Relaxed structures from a DFT study of the reaction O-H* + MoCl5 → O-MoCl4* + HCl (first ligand exchange) on hydroxylated α-Al2O3(0001), with 15.3 bridging OH per nm²

They can include metastable forms and reference structures, such as a clean host or a free molecule. Learned potentials proposed many of the starting structures, and made any amorphous part.

A slab (Al49Cl5H21MoO84, net moment 1 μB), relaxed in r2SCAN+rVV10 with the first 35 atoms held:
160
Lattice="12.5758 0 0 -6.2879 10.891 0 0 0 25" pbc="T T F"
Al 0.001 0 6
Al 8.085 1.556 6
Al 3.594 3.112 6
Al -0.897 4.668 6
Al 7.187 6.224 6
Al 2.696 7.78 6
Al -1.796 9.335 6
O 11.002 0.59 6.137
O 1.299 1.069 6.137
O 3.871 1.453 6.137
O 6.511 2.146 6.137
O 9.383 2.625 6.137
O -0.621 3.009 6.137
O 2.019 3.702 6.137
O 4.892 4.181 6.137
O 7.464 4.565 6.137
O -2.472 5.258 6.137
O 0.401 5.737 6.137
O 2.972 6.121 6.137
O 5.612 6.814 6.137
O -4.091 7.293 6.137
O -1.519 7.677 6.137
O 1.121 8.369 6.137
O 3.994 8.848 6.137
O 6.565 9.233 6.137
O -3.37 9.925 6.137
O -0.498 10.404 6.137
O 2.074 10.789 6.137
Al 5.391 1.038 7.002
Al 0.899 2.594 7.002
Al 8.984 4.149 7.002
Al 4.492 5.705 7.002
Al 0.001 7.261 7.002
Al -4.491 8.817 7.002
Al 3.594 10.373 7.002
Al 2.694 0.515 7.282
Al 10.78 2.072 7.282
Al 6.293 3.631 7.281
Al 1.796 5.189 7.277
Al -2.697 6.743 7.279
Al 5.391 8.299 7.284
Al 0.901 9.855 7.278
O 4.278 0.068 8.279
O 6.79 0.558 8.276
O 9.6 0.93 8.276
O -0.212 1.623 8.282
O 2.297 2.126 8.29
O 5.112 2.496 8.285
O 7.87 3.174 8.281
O 10.381 3.667 8.273
O 0.623 4.046 8.293
O 3.382 4.726 8.284
O 5.886 5.217 8.29
O 8.695 5.596 8.279
O -1.124 6.291 8.266
O 1.398 6.783 8.271
O 4.208 7.151 8.276
O 6.971 7.843 8.278
O -3.094 8.34 8.274
O -0.288 8.714 8.276
O 2.478 9.4 8.274
O 4.995 9.894 8.277
O -4.774 10.271 8.276
Al 3.604 3.11 9.133
Al -0.917 4.669 9.142
Al 2.695 7.784 9.148
Al 8.094 1.549 9.155
Al 7.19 6.223 9.158
Al -1.806 9.337 9.155
Al -6.284 10.888 9.16
Al 5.406 1.021 9.611
Al 0.894 2.589 9.62
Al 8.973 4.141 9.619
Al 4.502 5.711 9.618
Al -0.019 7.291 9.591
Al -4.494 8.812 9.615
Al 3.599 10.368 9.618
O 3.868 1.666 10.437
O 0.161 5.648 10.413
O 2.964 6.31 10.44
O 3.814 8.728 10.45
O 8.365 0.11 10.462
O 11.194 0.478 10.466
O 1.122 0.967 10.466
O 6.703 2.027 10.458
O 9.206 2.51 10.464
O -0.616 3.238 10.465
O 2.243 3.632 10.519
O 4.687 4.096 10.545
O 7.454 4.781 10.474
O -2.298 5.134 10.468
O 5.81 6.697 10.461
O 8.303 7.178 10.46
O -1.529 7.898 10.457
O 1.313 8.238 10.46
O 6.571 9.461 10.464
O -3.185 9.81 10.463
O -0.675 10.286 10.465
Al 1.687 5.237 11.237
Al 2.694 0.494 11.406
Al 10.786 2.066 11.402
Al 6.322 3.613 11.406
Al -2.699 6.731 11.396
Al 5.407 8.304 11.404
Al 0.917 9.829 11.399
Al 12.558 0.02 11.742
Al 8.074 1.555 11.728
Al 3.632 3.027 11.686
Al -0.926 4.674 11.73
Al 7.162 6.247 11.733
Al 2.723 7.776 11.731
Al -1.807 9.343 11.726
O 5.149 2.63 12.537
O 0.683 4.241 12.52
O 1.676 6.554 12.533
O 4.266 7.325 12.504
O 6.939 0.425 12.599
O 9.614 1.095 12.568
O -0.415 1.55 12.621
O 2.452 2.029 12.556
O 7.679 3.086 12.611
O -2.032 3.553 12.619
O 8.699 5.759 12.569
O -1.316 6.201 12.611
H -0.602 6.859 12.643
O 6.783 7.772 12.613
O -2.947 8.217 12.593
O -0.266 8.841 12.566
O 2.272 9.284 12.62
O 5.134 9.788 12.597
O -4.762 10.453 12.58
O -2.217 10.863 12.612
H 4.822 0.584 12.671
H 0.336 2.166 12.655
H 8.436 3.694 12.662
O 6.035 5.104 12.654
H 7.542 8.376 12.656
H 3.031 9.888 12.684
H 4.518 5.016 13.138
H 0.797 4.513 13.441
H 7.263 0.188 13.471
H 9.782 1.299 13.488
H 2.635 1.865 13.491
H 5.343 2.72 13.481
H -1.685 3.29 13.475
O 3.661 4.596 13.528
H 6.422 4.81 13.492
H 8.859 5.974 13.488
H 1.686 6.398 13.486
H 4.423 7.313 13.456
H -2.633 7.973 13.467
H -0.095 9.073 13.48
H 5.416 9.492 13.466
H -4.585 10.665 13.498
Mo 3.555 4.544 15.44
Cl 1.373 5.511 15.421
Cl 2.556 2.418 15.539
Cl 5.711 3.527 15.465
Cl 4.579 6.687 15.478
Cl 3.602 4.626 17.719

A slab (Al49Cl5H21MoO84, net moment 1 μB), relaxed in r2SCAN+rVV10 with the first 35 atoms held:
160
Lattice="12.5758 0 0 -6.2879 10.891 0 0 0 25" pbc="T T F"
Al 0.001 0 6
Al 8.085 1.556 6
Al 3.594 3.112 6
Al -0.897 4.668 6
Al 7.187 6.224 6
Al 2.696 7.78 6
Al -1.796 9.335 6
O 11.002 0.59 6.137
O 1.299 1.069 6.137
O 3.871 1.453 6.137
O 6.511 2.146 6.137
O 9.383 2.625 6.137
O -0.621 3.009 6.137
O 2.019 3.702 6.137
O 4.892 4.181 6.137
O 7.464 4.565 6.137
O -2.472 5.258 6.137
O 0.401 5.737 6.137
O 2.972 6.121 6.137
O 5.612 6.814 6.137
O -4.091 7.293 6.137
O -1.519 7.677 6.137
O 1.121 8.369 6.137
O 3.994 8.848 6.137
O 6.565 9.233 6.137
O -3.37 9.925 6.137
O -0.498 10.404 6.137
O 2.074 10.789 6.137
Al 5.391 1.038 7.002
Al 0.899 2.594 7.002
Al 8.984 4.149 7.002
Al 4.492 5.705 7.002
Al 0.001 7.261 7.002
Al -4.491 8.817 7.002
Al 3.594 10.373 7.002
Al 2.694 0.515 7.282
Al 10.78 2.072 7.282
Al 6.293 3.631 7.281
Al 1.796 5.189 7.277
Al -2.697 6.743 7.279
Al 5.391 8.3 7.284
Al 0.901 9.855 7.278
O 4.278 0.068 8.279
O 6.79 0.558 8.276
O 9.6 0.93 8.276
O -0.211 1.623 8.281
O 2.297 2.125 8.29
O 5.112 2.496 8.285
O 7.87 3.174 8.281
O 10.381 3.667 8.273
O 0.623 4.046 8.292
O 3.382 4.726 8.283
O 5.886 5.217 8.289
O 8.696 5.596 8.278
O -1.124 6.291 8.266
O 1.398 6.783 8.271
O 4.208 7.151 8.276
O 6.971 7.844 8.278
O -3.094 8.34 8.274
O -0.288 8.714 8.277
O 2.478 9.4 8.275
O 4.995 9.894 8.277
O -4.774 10.271 8.277
Al 3.604 3.11 9.131
Al -0.917 4.668 9.141
Al 2.695 7.784 9.149
Al 8.094 1.549 9.155
Al 7.19 6.224 9.157
Al -1.806 9.337 9.155
Al -6.284 10.889 9.16
Al 5.406 1.02 9.61
Al 0.894 2.589 9.62
Al 8.973 4.141 9.618
Al 4.502 5.712 9.618
Al -0.019 7.291 9.591
Al -4.494 8.813 9.616
Al 3.599 10.367 9.618
O 3.869 1.664 10.437
O 0.162 5.648 10.413
O 2.965 6.309 10.441
O 3.813 8.728 10.45
O 8.364 0.11 10.462
O 11.194 0.478 10.466
O 1.122 0.967 10.467
O 6.702 2.027 10.459
O 9.205 2.51 10.463
O -0.616 3.238 10.463
O 2.245 3.632 10.516
O 4.688 4.096 10.545
O 7.454 4.782 10.474
O -2.298 5.134 10.468
O 5.811 6.698 10.46
O 8.303 7.178 10.46
O -1.529 7.898 10.458
O 1.313 8.236 10.462
O 6.571 9.462 10.464
O -3.185 9.81 10.464
O -0.674 10.285 10.465
Al 1.688 5.236 11.237
Al 2.693 0.495 11.409
Al 10.786 2.067 11.402
Al 6.324 3.613 11.405
Al -2.699 6.731 11.397
Al 5.407 8.305 11.405
Al 0.917 9.828 11.399
Al 12.558 0.021 11.742
Al 8.074 1.555 11.729
Al 3.635 3.023 11.681
Al -0.925 4.674 11.73
Al 7.163 6.25 11.731
Al 2.723 7.775 11.733
Al -1.807 9.343 11.727
O 5.149 2.636 12.543
O 0.684 4.238 12.515
O 1.68 6.55 12.539
O 4.267 7.326 12.504
O 6.938 0.426 12.599
O 9.614 1.095 12.567
O -0.415 1.551 12.62
O 2.454 2.034 12.558
O 7.679 3.088 12.608
O -2.032 3.553 12.618
O 8.697 5.759 12.569
O -1.316 6.201 12.611
H -0.602 6.858 12.646
O 6.783 7.774 12.613
O -2.947 8.218 12.595
O -0.266 8.842 12.567
O 2.272 9.284 12.62
O 5.134 9.789 12.597
O -4.762 10.456 12.582
O -2.217 10.864 12.612
H 4.823 0.583 12.675
H 0.336 2.167 12.653
H 8.436 3.695 12.661
O 6.034 5.107 12.652
H 7.543 8.377 12.657
H 3.031 9.887 12.685
H 4.557 5.022 13.134
H 0.803 4.498 13.439
H 7.261 0.189 13.472
H 9.784 1.297 13.488
H 2.642 1.876 13.495
H 5.344 2.732 13.485
H -1.687 3.29 13.475
O 3.69 4.621 13.544
H 6.422 4.812 13.492
H 8.853 5.971 13.49
H 1.694 6.387 13.49
H 4.417 7.32 13.458
H -2.634 7.973 13.468
H -0.096 9.074 13.481
H 5.415 9.493 13.467
H -4.587 10.671 13.5
Mo 3.586 4.563 15.443
Cl 1.358 5.415 15.418
Cl 2.716 2.375 15.547
Cl 5.797 3.656 15.455
Cl 4.485 6.763 15.5
Cl 3.638 4.632 17.724

A slab (Al49Cl5H21MoO84, net moment 1 μB), relaxed in r2SCAN+rVV10 with the first 35 atoms held:
160
Lattice="12.5758 0 0 -6.2879 10.891 0 0 0 25" pbc="T T F"
Al 0.001 0 6
Al 8.085 1.556 6
Al 3.594 3.112 6
Al -0.897 4.668 6
Al 7.187 6.224 6
Al 2.696 7.78 6
Al -1.796 9.335 6
O 11.002 0.59 6.137
O 1.299 1.069 6.137
O 3.871 1.453 6.137
O 6.511 2.146 6.137
O 9.383 2.625 6.137
O -0.621 3.009 6.137
O 2.019 3.702 6.137
O 4.892 4.181 6.137
O 7.464 4.565 6.137
O -2.472 5.258 6.137
O 0.401 5.737 6.137
O 2.972 6.121 6.137
O 5.612 6.814 6.137
O -4.091 7.293 6.137
O -1.519 7.677 6.137
O 1.121 8.369 6.137
O 3.994 8.848 6.137
O 6.565 9.233 6.137
O -3.37 9.925 6.137
O -0.498 10.404 6.137
O 2.074 10.789 6.137
Al 5.391 1.038 7.002
Al 0.899 2.594 7.002
Al 8.984 4.149 7.002
Al 4.492 5.705 7.002
Al 0.001 7.261 7.002
Al -4.491 8.817 7.002
Al 3.594 10.373 7.002
Al 2.694 0.517 7.284
Al 10.78 2.072 7.281
Al 6.291 3.629 7.282
Al 1.798 5.188 7.279
Al -2.696 6.743 7.276
Al 5.39 8.3 7.282
Al 0.901 9.856 7.278
O 4.277 0.07 8.28
O 6.789 0.558 8.275
O 9.599 0.931 8.276
O -0.212 1.622 8.279
O 2.297 2.126 8.295
O 5.11 2.496 8.291
O 7.87 3.175 8.28
O 10.379 3.668 8.27
O 0.624 4.047 8.292
O 3.382 4.723 8.291
O 5.886 5.217 8.29
O 8.696 5.596 8.275
O -1.123 6.291 8.264
O 1.402 6.782 8.274
O 4.207 7.15 8.277
O 6.97 7.843 8.276
O -3.093 8.34 8.271
O -0.285 8.714 8.277
O 2.477 9.4 8.276
O 4.994 9.894 8.275
O -4.773 10.271 8.275
Al -0.915 4.667 9.136
Al 7.19 6.224 9.147
Al 8.091 1.548 9.154
Al 3.604 3.106 9.163
Al 2.698 7.785 9.152
Al -1.803 9.338 9.151
Al -6.285 10.889 9.158
Al 5.399 1.027 9.617
Al 0.895 2.588 9.62
Al 8.973 4.141 9.613
Al 4.501 5.704 9.614
Al -0.015 7.29 9.588
Al -4.492 8.816 9.609
Al 3.598 10.37 9.617
O 0.164 5.652 10.411
O 8.308 7.178 10.448
O 8.365 0.112 10.462
O 11.194 0.479 10.462
O 1.121 0.966 10.468
O 3.865 1.67 10.458
O 6.707 2.03 10.455
O 9.203 2.514 10.465
O -0.626 3.236 10.45
O 2.239 3.62 10.531
O 7.454 4.785 10.466
O -2.3 5.136 10.463
O 2.975 6.304 10.456
O 5.802 6.704 10.46
O -1.525 7.897 10.454
O 1.317 8.228 10.467
O 3.81 8.73 10.45
O 6.571 9.464 10.454
O -3.181 9.806 10.458
O -0.671 10.286 10.464
O 4.678 4.093 10.554
Al 1.688 5.231 11.238
Al 2.697 0.489 11.399
Al 10.786 2.066 11.397
Al 6.315 3.621 11.396
Al -2.694 6.733 11.389
Al 5.408 8.32 11.397
Al 0.924 9.828 11.395
Al 12.56 0.019 11.742
Al 8.071 1.565 11.729
Al -0.935 4.674 11.718
Al 7.178 6.257 11.708
Al 2.734 7.767 11.74
Al -1.801 9.336 11.72
Al 3.604 3.046 11.759
O 5.178 2.61 12.517
O 0.669 4.237 12.47
O 6.947 0.424 12.607
O 9.61 1.103 12.567
O -0.415 1.548 12.62
O 2.441 1.975 12.596
O 7.667 3.102 12.615
O -2.032 3.552 12.617
O 5.997 5.144 12.607
O 8.698 5.756 12.563
O -1.316 6.199 12.608
O 1.692 6.538 12.562
H -0.593 6.846 12.646
O 4.273 7.422 12.596
O 6.796 7.778 12.589
O -2.941 8.213 12.591
H 7.548 8.39 12.635
O -0.26 8.84 12.563
O 2.278 9.284 12.613
O 5.124 9.796 12.576
O -4.761 10.425 12.565
O -2.212 10.85 12.61
H 4.834 0.563 12.656
H 0.342 2.156 12.656
H 8.424 3.71 12.666
H 3.043 9.881 12.677
H 4.621 6.554 12.809
H 4.376 4.772 13.225
O 3.504 4.349 13.433
H 0.8 4.387 13.412
H 5.337 9.439 13.441
H 7.306 0.164 13.459
H 9.788 1.31 13.484
H 2.727 1.736 13.487
H 5.387 2.579 13.454
H -1.668 3.285 13.465
H 6.35 4.917 13.48
H 8.848 5.988 13.48
H 1.883 6.374 13.493
H -2.614 7.961 13.457
H -0.093 9.079 13.475
H -4.59 10.626 13.486
Cl 1.154 3.553 15.336
Cl 3.98 1.954 15.386
Mo 3.383 4.233 15.482
Cl 2.78 6.48 15.531
Cl 5.679 4.728 15.574
Cl 3.32 4.184 17.751

A slab (Al49Cl5H21MoO84, net moment 1 μB), relaxed in r2SCAN+rVV10 with the first 35 atoms held:
160
Lattice="12.5758 0 0 -6.2879 10.891 0 0 0 25" pbc="T T F"
Al 0.001 0 6
Al 8.085 1.556 6
Al 3.594 3.112 6
Al -0.897 4.668 6
Al 7.187 6.224 6
Al 2.696 7.78 6
Al -1.796 9.335 6
O 11.002 0.59 6.137
O 1.299 1.069 6.137
O 3.871 1.453 6.137
O 6.511 2.146 6.137
O 9.383 2.625 6.137
O -0.621 3.009 6.137
O 2.019 3.702 6.137
O 4.892 4.181 6.137
O 7.464 4.565 6.137
O -2.472 5.258 6.137
O 0.401 5.737 6.137
O 2.972 6.121 6.137
O 5.612 6.814 6.137
O -4.091 7.293 6.137
O -1.519 7.677 6.137
O 1.121 8.369 6.137
O 3.994 8.848 6.137
O 6.565 9.233 6.137
O -3.37 9.925 6.137
O -0.498 10.404 6.137
O 2.074 10.788 6.137
Al 5.39 1.038 7.002
Al 0.899 2.594 7.002
Al 8.984 4.149 7.002
Al 4.492 5.705 7.002
Al 0.001 7.261 7.002
Al -4.49 8.817 7.002
Al 3.594 10.373 7.002
Al 2.694 0.515 7.283
Al 10.78 2.072 7.282
Al 6.293 3.631 7.281
Al 1.796 5.189 7.278
Al -2.697 6.743 7.279
Al 5.391 8.299 7.284
Al 0.901 9.855 7.278
O 4.278 0.069 8.279
O 6.79 0.558 8.276
O 9.6 0.93 8.277
O -0.212 1.623 8.282
O 2.296 2.126 8.291
O 5.112 2.497 8.285
O 7.87 3.174 8.282
O 10.381 3.667 8.273
O 0.622 4.047 8.293
O 3.382 4.726 8.284
O 5.887 5.217 8.29
O 8.696 5.596 8.279
O -1.124 6.291 8.267
O 1.398 6.783 8.272
O 4.208 7.151 8.277
O 6.971 7.844 8.279
O -3.094 8.34 8.274
O -0.288 8.714 8.277
O 2.478 9.4 8.275
O 4.995 9.894 8.277
O -4.774 10.271 8.276
Al 3.604 3.11 9.135
Al -0.918 4.668 9.141
Al 2.695 7.784 9.148
Al 8.094 1.549 9.155
Al 7.19 6.223 9.158
Al -1.806 9.337 9.155
Al -6.284 10.889 9.159
Al 5.405 1.022 9.611
Al 0.894 2.589 9.62
Al 8.973 4.141 9.619
Al 4.502 5.711 9.618
Al -0.019 7.291 9.591
Al -4.494 8.813 9.615
Al 3.599 10.367 9.617
O 3.867 1.667 10.438
O 0.161 5.648 10.414
O 2.964 6.31 10.44
O 8.365 0.109 10.462
O 11.194 0.477 10.466
O 1.121 0.966 10.465
O 6.704 2.027 10.458
O 9.206 2.51 10.464
O -0.616 3.238 10.465
O 2.242 3.633 10.52
O 4.687 4.097 10.546
O 7.455 4.781 10.475
O -2.298 5.133 10.468
O 5.811 6.697 10.461
O 8.303 7.178 10.46
O -1.529 7.898 10.458
O 1.313 8.238 10.46
O 3.814 8.728 10.45
O 6.571 9.461 10.464
O -3.185 9.81 10.463
O -0.675 10.286 10.465
Al 1.687 5.237 11.238
Al 2.694 0.495 11.405
Al 10.786 2.066 11.402
Al 6.322 3.612 11.406
Al -2.699 6.732 11.395
Al 5.408 8.304 11.403
Al 0.917 9.829 11.399
Al 12.558 0.02 11.741
Al 8.075 1.555 11.728
Al 3.631 3.03 11.691
Al -0.926 4.674 11.73
Al 7.162 6.246 11.734
Al 2.723 7.777 11.73
Al -1.807 9.343 11.726
O 5.151 2.627 12.534
O 0.682 4.241 12.521
O 1.676 6.555 12.533
O 4.265 7.324 12.503
O 6.939 0.425 12.6
O 9.614 1.094 12.568
O -0.414 1.549 12.621
O 2.451 2.026 12.554
O 7.679 3.086 12.612
O -2.032 3.552 12.619
O 8.699 5.759 12.569
O -1.316 6.201 12.611
H -0.602 6.859 12.642
O 6.782 7.772 12.614
O -2.947 8.218 12.595
O -0.266 8.842 12.567
O 2.272 9.284 12.621
O 5.135 9.787 12.597
O -4.761 10.452 12.579
O -2.217 10.863 12.612
H 4.823 0.584 12.67
H 0.336 2.165 12.655
H 8.436 3.694 12.662
O 6.035 5.102 12.654
H 7.542 8.375 12.656
H 3.031 9.888 12.683
H 4.506 5.009 13.136
H 0.795 4.514 13.441
H 7.266 0.187 13.471
H 9.783 1.3 13.487
H 2.632 1.86 13.489
H 5.345 2.712 13.478
H -1.684 3.288 13.474
O 3.652 4.579 13.517
H 6.422 4.809 13.492
H 8.862 5.979 13.486
H 1.684 6.4 13.486
H 4.425 7.311 13.454
H -2.63 7.972 13.467
H -0.096 9.076 13.48
H 5.419 9.491 13.465
H -4.584 10.663 13.497
Mo 3.548 4.531 15.435
Cl 1.376 5.518 15.42
Cl 2.526 2.417 15.534
Cl 5.693 3.495 15.466
Cl 4.592 6.66 15.471
Cl 3.59 4.614 17.714

A slab (Al49Cl4H20MoO84, net moment 1 μB), relaxed in r2SCAN+rVV10 with the first 35 atoms held:
158
Lattice="12.5758 0 0 -6.2879 10.891 0 0 0 25" pbc="T T F"
Al 0.001 0 6
Al 8.085 1.556 6
Al 3.594 3.112 6
Al -0.897 4.668 6
Al 7.187 6.224 6
Al 2.696 7.78 6
Al -1.796 9.335 6
O 11.002 0.59 6.137
O 1.299 1.069 6.137
O 3.871 1.453 6.137
O 6.511 2.146 6.137
O 9.383 2.625 6.137
O -0.621 3.009 6.137
O 2.019 3.702 6.137
O 4.892 4.181 6.137
O 7.464 4.565 6.137
O -2.472 5.258 6.137
O 0.401 5.737 6.137
O 2.972 6.121 6.137
O 5.612 6.814 6.137
O -4.091 7.293 6.137
O -1.519 7.677 6.137
O 1.121 8.369 6.137
O 3.994 8.848 6.137
O 6.565 9.233 6.137
O -3.37 9.925 6.137
O -0.498 10.404 6.137
O 2.074 10.789 6.137
Al 5.391 1.038 7.002
Al 0.899 2.594 7.002
Al 8.984 4.149 7.002
Al 4.492 5.705 7.002
Al 0.001 7.261 7.002
Al -4.491 8.817 7.002
Al 3.594 10.373 7.002
Al 2.695 0.516 7.283
Al 10.779 2.072 7.281
Al 6.293 3.63 7.281
Al 1.797 5.188 7.278
Al -2.697 6.743 7.276
Al 5.39 8.3 7.284
Al 0.902 9.856 7.278
O 4.278 0.07 8.28
O 6.79 0.559 8.277
O 9.6 0.931 8.277
O -0.211 1.622 8.282
O 2.297 2.126 8.295
O 5.111 2.494 8.286
O 7.869 3.174 8.28
O 10.38 3.666 8.271
O 0.623 4.045 8.292
O 3.378 4.725 8.287
O 5.885 5.217 8.287
O 8.696 5.596 8.274
O -1.122 6.291 8.264
O 1.401 6.782 8.275
O 4.204 7.149 8.28
O 6.971 7.844 8.276
O -3.091 8.341 8.272
O -0.286 8.715 8.276
O 2.478 9.401 8.275
O 4.994 9.894 8.276
O -4.773 10.271 8.277
Al 3.607 3.11 9.142
Al -0.917 4.668 9.135
Al 8.092 1.55 9.157
Al 7.19 6.222 9.153
Al 2.695 7.787 9.155
Al -1.802 9.338 9.152
Al -6.285 10.887 9.161
Al 5.406 1.027 9.616
Al 0.891 2.586 9.62
Al 8.971 4.14 9.615
Al 4.501 5.708 9.615
Al -0.013 7.29 9.588
Al -4.491 8.814 9.611
Al 3.598 10.368 9.618
O 3.866 1.666 10.45
O 0.16 5.647 10.41
O 8.312 7.179 10.45
O 8.364 0.113 10.462
O 11.193 0.477 10.466
O 1.121 0.966 10.472
O 6.699 2.035 10.465
O 9.201 2.513 10.465
O -0.624 3.234 10.459
O 2.231 3.622 10.535
O 4.678 4.087 10.53
O 7.458 4.785 10.464
O -2.299 5.136 10.46
O 2.968 6.298 10.463
O 5.81 6.701 10.455
O -1.522 7.899 10.456
O 1.318 8.233 10.461
O 3.813 8.728 10.451
O 6.573 9.462 10.458
O -3.18 9.809 10.462
O -0.67 10.287 10.467
Al 1.677 5.229 11.244
Al 2.694 0.49 11.401
Al 10.78 2.063 11.399
Al 6.309 3.639 11.417
Al -2.693 6.736 11.386
Al 5.415 8.304 11.402
Al 0.929 9.825 11.394
Al 12.554 0.013 11.746
Al 8.063 1.566 11.73
Al 3.62 3.041 11.704
Al -0.943 4.671 11.716
Al 7.189 6.25 11.722
Al 2.749 7.766 11.745
Al -1.798 9.344 11.721
O 5.144 2.64 12.548
O 0.653 4.236 12.512
O 1.687 6.549 12.542
O 6.943 0.419 12.605
O 9.605 1.099 12.568
O -0.42 1.544 12.624
O 2.456 1.997 12.586
O 7.662 3.093 12.622
O -2.039 3.551 12.618
O 6.023 5.151 12.591
O 8.721 5.757 12.559
O -1.309 6.204 12.605
H -0.604 6.871 12.619
O 4.286 7.377 12.577
O 6.81 7.779 12.594
O -2.937 8.22 12.591
H 7.564 8.388 12.628
O -0.259 8.837 12.569
O 2.282 9.278 12.617
O 5.124 9.78 12.582
O -4.761 10.439 12.572
O -2.209 10.86 12.617
H 4.832 0.58 12.663
H 0.332 2.158 12.656
H 8.412 3.708 12.68
H 4.591 6.472 12.725
H 3.044 9.879 12.685
O 3.349 4.438 13.331
H 0.727 4.514 13.434
H 5.348 9.419 13.444
H 7.299 0.172 13.462
H 9.779 1.311 13.485
H 2.703 1.76 13.485
H 5.365 2.747 13.48
H -1.675 3.284 13.466
H 6.261 4.913 13.494
H 8.872 5.972 13.479
H 1.545 6.474 13.489
H -2.615 7.963 13.458
H -0.1 9.103 13.475
H -4.592 10.622 13.496
Mo 3.364 4.511 15.03
Cl 5.526 3.723 15.524
Cl 1.174 5.31 15.478
Cl 4.088 6.542 15.788
Cl 2.613 2.478 15.854

A slab (Al49Cl4H20MoO84, net moment 1 μB), relaxed in r2SCAN+rVV10 with the first 35 atoms held:
158
Lattice="12.5758 0 0 -6.2879 10.891 0 0 0 25" pbc="T T F"
Al 0.001 0 6
Al 8.085 1.556 6
Al 3.594 3.112 6
Al -0.897 4.668 6
Al 7.187 6.224 6
Al 2.696 7.78 6
Al -1.796 9.335 6
O 11.002 0.59 6.137
O 1.299 1.069 6.137
O 3.871 1.453 6.137
O 6.511 2.146 6.137
O 9.383 2.625 6.137
O -0.621 3.009 6.137
O 2.019 3.702 6.137
O 4.892 4.181 6.137
O 7.464 4.565 6.137
O -2.472 5.258 6.137
O 0.401 5.737 6.137
O 2.972 6.121 6.137
O 5.612 6.814 6.137
O -4.091 7.293 6.137
O -1.519 7.677 6.137
O 1.121 8.369 6.137
O 3.994 8.848 6.137
O 6.565 9.233 6.137
O -3.37 9.925 6.137
O -0.498 10.404 6.137
O 2.074 10.789 6.137
Al 5.391 1.038 7.002
Al 0.899 2.594 7.002
Al 8.984 4.149 7.002
Al 4.492 5.705 7.002
Al 0.001 7.261 7.002
Al -4.491 8.817 7.002
Al 3.594 10.373 7.002
Al 2.695 0.516 7.283
Al 10.779 2.072 7.282
Al 6.293 3.63 7.281
Al 1.797 5.188 7.278
Al -2.697 6.743 7.277
Al 5.39 8.299 7.284
Al 0.901 9.856 7.279
O 4.278 0.07 8.28
O 6.79 0.559 8.277
O 9.6 0.931 8.277
O -0.212 1.622 8.282
O 2.297 2.126 8.295
O 5.112 2.494 8.285
O 7.87 3.173 8.28
O 10.38 3.667 8.271
O 0.623 4.046 8.293
O 3.378 4.724 8.287
O 5.885 5.217 8.286
O 8.696 5.597 8.273
O -1.122 6.291 8.265
O 1.401 6.781 8.274
O 4.204 7.149 8.279
O 6.971 7.844 8.275
O -3.092 8.341 8.272
O -0.285 8.715 8.276
O 2.478 9.4 8.275
O 4.994 9.893 8.277
O -4.773 10.271 8.277
Al 3.607 3.109 9.142
Al -0.917 4.667 9.136
Al 8.092 1.551 9.157
Al 7.19 6.223 9.152
Al 2.696 7.786 9.153
Al -1.803 9.339 9.151
Al -6.285 10.887 9.161
Al 5.406 1.028 9.616
Al 0.891 2.586 9.621
Al 8.971 4.141 9.614
Al 4.502 5.706 9.616
Al -0.014 7.29 9.588
Al -4.493 8.815 9.611
Al 3.597 10.368 9.618
O 3.864 1.665 10.449
O 0.162 5.648 10.413
O 8.313 7.18 10.449
O 8.364 0.113 10.462
O 11.192 0.476 10.467
O 1.12 0.967 10.473
O 6.7 2.036 10.467
O 9.202 2.514 10.467
O -0.626 3.234 10.457
O 2.229 3.621 10.537
O 4.679 4.084 10.531
O 7.459 4.786 10.463
O -2.299 5.136 10.461
O 2.968 6.297 10.462
O 5.809 6.704 10.452
O -1.522 7.899 10.454
O 1.318 8.233 10.46
O 3.812 8.726 10.451
O 6.572 9.462 10.459
O -3.182 9.808 10.461
O -0.671 10.288 10.465
Al 1.679 5.232 11.25
Al 2.693 0.489 11.4
Al 10.782 2.062 11.4
Al 6.312 3.644 11.422
Al -2.69 6.737 11.388
Al 5.411 8.301 11.405
Al 0.926 9.827 11.394
Al 12.553 0.01 11.746
Al 8.065 1.569 11.73
Al 3.616 3.039 11.702
Al -0.946 4.671 11.717
Al 7.192 6.253 11.719
Al 2.743 7.767 11.74
Al -1.799 9.341 11.721
O 5.147 2.656 12.545
O 0.651 4.238 12.502
O 1.658 6.566 12.546
O 6.94 0.425 12.607
O 9.605 1.098 12.568
O -0.421 1.54 12.625
O 2.463 1.993 12.601
O 7.664 3.094 12.627
O -2.037 3.548 12.62
O 6.02 5.156 12.575
O 8.721 5.758 12.559
O -1.31 6.203 12.606
H -0.587 6.849 12.628
O 4.276 7.37 12.585
O 6.807 7.778 12.594
O -2.937 8.219 12.592
H 7.556 8.392 12.632
O -0.259 8.843 12.564
O 2.282 9.282 12.615
O 5.121 9.776 12.582
O -4.761 10.438 12.573
O -2.209 10.859 12.614
H 4.842 0.565 12.656
H 0.335 2.148 12.666
H 8.412 3.71 12.685
H 4.586 6.464 12.717
H 3.044 9.882 12.681
O 3.325 4.439 13.315
H 0.731 4.431 13.441
H 5.34 9.421 13.447
H 7.299 0.169 13.461
H 9.78 1.31 13.485
H 2.777 1.733 13.476
H 5.352 2.637 13.482
H -1.671 3.28 13.467
H 6.227 4.956 13.494
H 8.869 5.977 13.479
H 1.729 6.487 13.503
H -2.611 7.962 13.457
H -0.093 9.088 13.475
H -4.598 10.637 13.495
Mo 3.312 4.424 15.016
Cl 3.941 2.228 15.55
Cl 1.164 3.754 15.631
Cl 2.641 6.563 15.624
Cl 5.43 5.025 15.757
